Relaxed structures: Mg2RhAl4Ge2

In Mg2RhAl4Ge2, one Al atom in 16 was replaced by Zn, In or Sn. All runs used one cell of 36 atoms, in which the atoms and the lattice relaxed.

Mg2RhAl4Ge2 (C2/m), relaxed in PBEsol:
{"group": "C2/m", "cell": {"a": 5.736, "b": 5.73, "c": 10.143, "beta": 106.26}, "sites": [["Al", "8j", 0.1771, 0.2501, 0.853], ["Ge", "4i", 0.1645, 0.5, 0.3306], ["Mg", "4i", 0.1948, 0, 0.3911], ["Rh", "2a", 0, 0, 0]]}

Zn substituting for Al in Mg2RhAl4Ge2 (C2/m), 1 in 16, relaxed in PBEsol:
36
Lattice="0.0048 -8.0518 -0.0083 8.0668 -0.0048 -0.0082 2.0081 -2.0043 9.8037" pbc="T T T"
Rh 4.041 -8.049 -0.004
Rh 4.035 -4.033 -0.005
Al 2.001 -8.015 1.433
Al 6.077 -8.018 1.43
Al 1.999 -4.062 1.437
Al 6.075 -4.067 1.427
Al 4.034 -2.017 1.445
Al 8.068 -2.021 1.419
Al 4.035 -6.041 1.453
Zn 8.071 -6.045 1.543
Ge 6.014 -6.039 3.249
Ge 2.008 -2.012 3.227
Ge 6.06 -2.019 3.214
Ge 2.057 -6.038 3.262
Mg 4.041 -8.059 3.84
Mg 8.066 -8.017 3.81
Mg 8.066 -4.067 3.814
Mg 4.037 -4.02 3.846
Mg 6.03 -6.035 5.941
Mg 2.001 -1.998 5.946
Mg 6.051 -2.007 5.921
Mg 2.027 -6.04 5.964
Ge 8.058 -8.044 6.539
Ge 8.055 -4.026 6.54
Ge 4.034 -8.058 6.556
Ge 4.033 -4.008 6.559
Al 6.046 -8.047 8.348
Al 4.031 -6.031 8.349
Al 8.054 -6.034 8.341
Al 8.051 -2.009 8.345
Al 2.011 -8.045 8.387
Al 2.009 -4.014 8.352
Al 6.044 -4.015 8.359
Al 4.028 -2.007 8.359
Rh 2.012 -6.018 9.762
Rh 2.005 -2.018 9.771

Zn substituting for Al in Mg2RhAl4Ge2 (C2/m), 1 in 16, relaxed in r2SCAN:
36
Lattice="0.0042 -8.0864 -0.0055 8.1071 -0.0042 -0.0054 2.0213 -2.0161 9.7315" pbc="T T T"
Rh 4.06 -8.083 0
Rh 4.055 -4.05 -0.004
Al 2.013 -8.055 1.429
Al 6.104 -8.055 1.425
Al 4.055 -6.066 1.445
Al 2.011 -4.077 1.428
Al 6.102 -4.078 1.42
Al 4.053 -2.026 1.437
Al 8.109 -2.029 1.42
Zn 8.112 -6.069 1.53
Ge 2.065 -6.063 3.249
Ge 6.047 -6.063 3.236
Ge 2.023 -2.024 3.216
Ge 6.085 -2.026 3.203
Mg 4.06 -8.087 3.79
Mg 8.107 -8.053 3.761
Mg 8.106 -4.083 3.765
Mg 4.057 -4.044 3.796
Mg 6.064 -6.063 5.925
Mg 2.015 -2.008 5.932
Mg 6.083 -2.018 5.905
Mg 2.038 -6.07 5.951
Ge 4.056 -8.095 6.502
Ge 8.101 -8.084 6.486
Ge 4.058 -4.029 6.504
Ge 8.095 -4.042 6.487
Al 2.024 -8.083 8.33
Al 6.079 -8.086 8.289
Al 4.056 -6.062 8.289
Al 8.097 -6.063 8.281
Al 2.022 -4.034 8.285
Al 6.077 -4.036 8.299
Al 4.053 -2.019 8.298
Al 8.095 -2.019 8.288
Rh 2.024 -6.041 9.685
Rh 2.019 -2.035 9.696

In substituting for Al in Mg2RhAl4Ge2 (C2/m), 1 in 16, relaxed in PBEsol:
36
Lattice="0.0076 -8.1768 -0.0077 8.0978 -0.0075 -0.0081 2.0168 -2.0371 9.7943" pbc="T T T"
Al 2.05 -8.212 1.421
Al 6.067 -8.212 1.421
Al 4.053 -6.134 1.409
Al 2.045 -4.06 1.418
Al 6.062 -4.064 1.409
Al 4.051 -2.053 1.402
Al 8.1 -2.057 1.383
In 8.106 -6.137 1.577
Ge 6.094 -2.058 3.208
Ge 2.006 -2.047 3.217
Ge 2.173 -6.136 3.298
Ge 5.937 -6.125 3.286
Mg 4.064 -8.238 3.831
Mg 4.047 -4.031 3.843
Mg 8.097 -8.214 3.851
Mg 8.103 -4.065 3.86
Mg 6.072 -2.046 5.944
Mg 2.035 -6.133 5.992
Mg 6.055 -6.126 5.976
Mg 2.014 -2.032 5.959
Ge 4.062 -8.194 6.547
Ge 8.081 -8.174 6.544
Ge 8.094 -4.087 6.549
Ge 4.043 -4.064 6.553
Al 2.025 -8.176 8.34
Al 4.05 -6.127 8.321
Al 8.086 -6.129 8.324
Al 2.022 -4.073 8.335
Al 6.065 -4.076 8.349
Al 4.046 -2.041 8.344
Al 8.083 -2.042 8.333
Al 6.068 -8.18 8.351
Rh 2.023 -6.095 9.725
Rh 2.013 -2.069 9.746
Rh 6.066 -6.129 9.763
Rh 6.07 -2.041 9.785

In substituting for Al in Mg2RhAl4Ge2 (C2/m), 1 in 16, relaxed in r2SCAN:
36
Lattice="-0.0004 -8.1933 -0.0054 8.167 0.0004 -0.0053 2.0353 -2.0418 9.7084" pbc="T T T"
Rh 4.085 -8.192 -0.008
Al 2.058 -8.229 1.407
Al 6.111 -8.226 1.404
Al 4.082 -6.141 1.413
Al 2.058 -4.061 1.397
Al 6.11 -4.064 1.391
Al 4.083 -2.053 1.392
Al 8.166 -2.054 1.374
In 8.171 -6.14 1.56
Ge 2.031 -2.051 3.201
Ge 6.131 -2.055 3.191
Ge 2.164 -6.139 3.285
Ge 6.004 -6.137 3.271
Mg 4.088 -8.228 3.766
Mg 8.158 -8.247 3.794
Mg 4.082 -4.058 3.78
Mg 8.165 -4.043 3.806
Mg 2.04 -2.039 5.942
Mg 6.116 -2.044 5.924
Mg 2.045 -6.144 5.979
Mg 6.11 -6.137 5.959
Ge 4.089 -8.205 6.481
Ge 8.148 -8.192 6.48
Ge 4.084 -4.073 6.488
Ge 8.157 -4.084 6.487
Al 2.037 -8.195 8.259
Al 6.115 -8.194 8.282
Al 4.085 -6.139 8.259
Al 8.151 -6.137 8.259
Al 2.039 -4.081 8.254
Al 6.117 -4.08 8.28
Al 4.084 -2.042 8.279
Al 8.151 -2.041 8.273
Rh 2.037 -6.104 9.629
Rh 6.117 -6.139 9.681
Rh 2.034 -2.077 9.654

Sn substituting for Al in Mg2RhAl4Ge2 (C2/m), 1 in 16, relaxed in PBEsol:
36
Lattice="0.0027 -8.1859 -0.0092 8.1562 -0.0027 -0.0104 2.0275 -2.0364 9.7539" pbc="T T T"
Al 2.083 -8.229 1.404
Al 6.083 -8.232 1.41
Al 4.083 -6.139 1.371
Al 2.082 -4.052 1.402
Al 6.08 -4.054 1.4
Al 4.081 -2.053 1.381
Al 8.156 -2.055 1.384
Sn 8.156 -6.139 1.594
Ge 6.131 -2.061 3.201
Ge 2.024 -2.043 3.198
Ge 2.235 -6.139 3.266
Ge 5.923 -6.126 3.271
Mg 4.085 -8.265 3.806
Mg 8.15 -8.251 3.823
Mg 4.067 -4.01 3.826
Mg 8.165 -4.034 3.839
Mg 2.027 -2.035 5.935
Mg 6.11 -2.046 5.944
Mg 2.046 -6.132 5.956
Mg 6.092 -6.125 5.966
Ge 4.077 -8.197 6.515
Ge 8.139 -8.174 6.506
Ge 4.046 -4.064 6.537
Ge 8.168 -4.091 6.524
Al 2.033 -8.182 8.287
Al 6.103 -8.182 8.295
Al 4.062 -6.132 8.296
Al 8.15 -6.133 8.293
Al 2.031 -4.075 8.334
Al 6.104 -4.077 8.293
Al 4.06 -2.036 8.319
Al 8.149 -2.037 8.302
Rh 2.03 -6.117 9.713
Rh 6.107 -6.127 9.699
Rh 10.178 -2.052 9.724
Rh 6.113 -2.041 9.72

Sn substituting for Al in Mg2RhAl4Ge2 (C2/m), 1 in 16, relaxed in r2SCAN:
36
Lattice="-0.0059 -8.1625 -0.0076 8.2634 0.0059 -0.0032 2.0605 -2.0302 9.6676" pbc="T T T"
Al 2.1 -8.198 1.382
Al 6.153 -8.2 1.386
Al 4.133 -6.114 1.386
Al 2.105 -4.042 1.371
Al 6.155 -4.036 1.374
Al 4.132 -2.045 1.372
Al 8.263 -2.043 1.38
Sn 8.257 -6.109 1.611
Ge 2.248 -6.113 3.248
Ge 2.06 -2.041 3.178
Ge 6.202 -2.049 3.187
Ge 6.006 -6.106 3.259
Mg 4.128 -8.22 3.74
Mg 8.246 -8.251 3.769
Mg 4.121 -4.012 3.766
Mg 8.271 -3.986 3.794
Mg 2.072 -6.109 5.938
Mg 2.067 -2.032 5.913
Mg 6.188 -2.032 5.93
Mg 6.176 -6.106 5.956
Ge 4.126 -8.172 6.447
Ge 8.248 -8.148 6.44
Ge 4.106 -4.052 6.474
Ge 8.274 -4.065 6.468
Al 2.058 -8.16 8.202
Al 6.182 -8.156 8.219
Al 4.118 -6.116 8.234
Al 8.261 -6.11 8.232
Al 6.186 -4.058 8.221
Al 8.263 -2.02 8.247
Al 2.062 -4.061 8.259
Al 4.121 -2.026 8.26
Rh 2.058 -6.105 9.623
Rh 6.19 -6.107 9.611
Rh 6.197 -2.029 9.639
Rh 10.319 -2.031 9.649
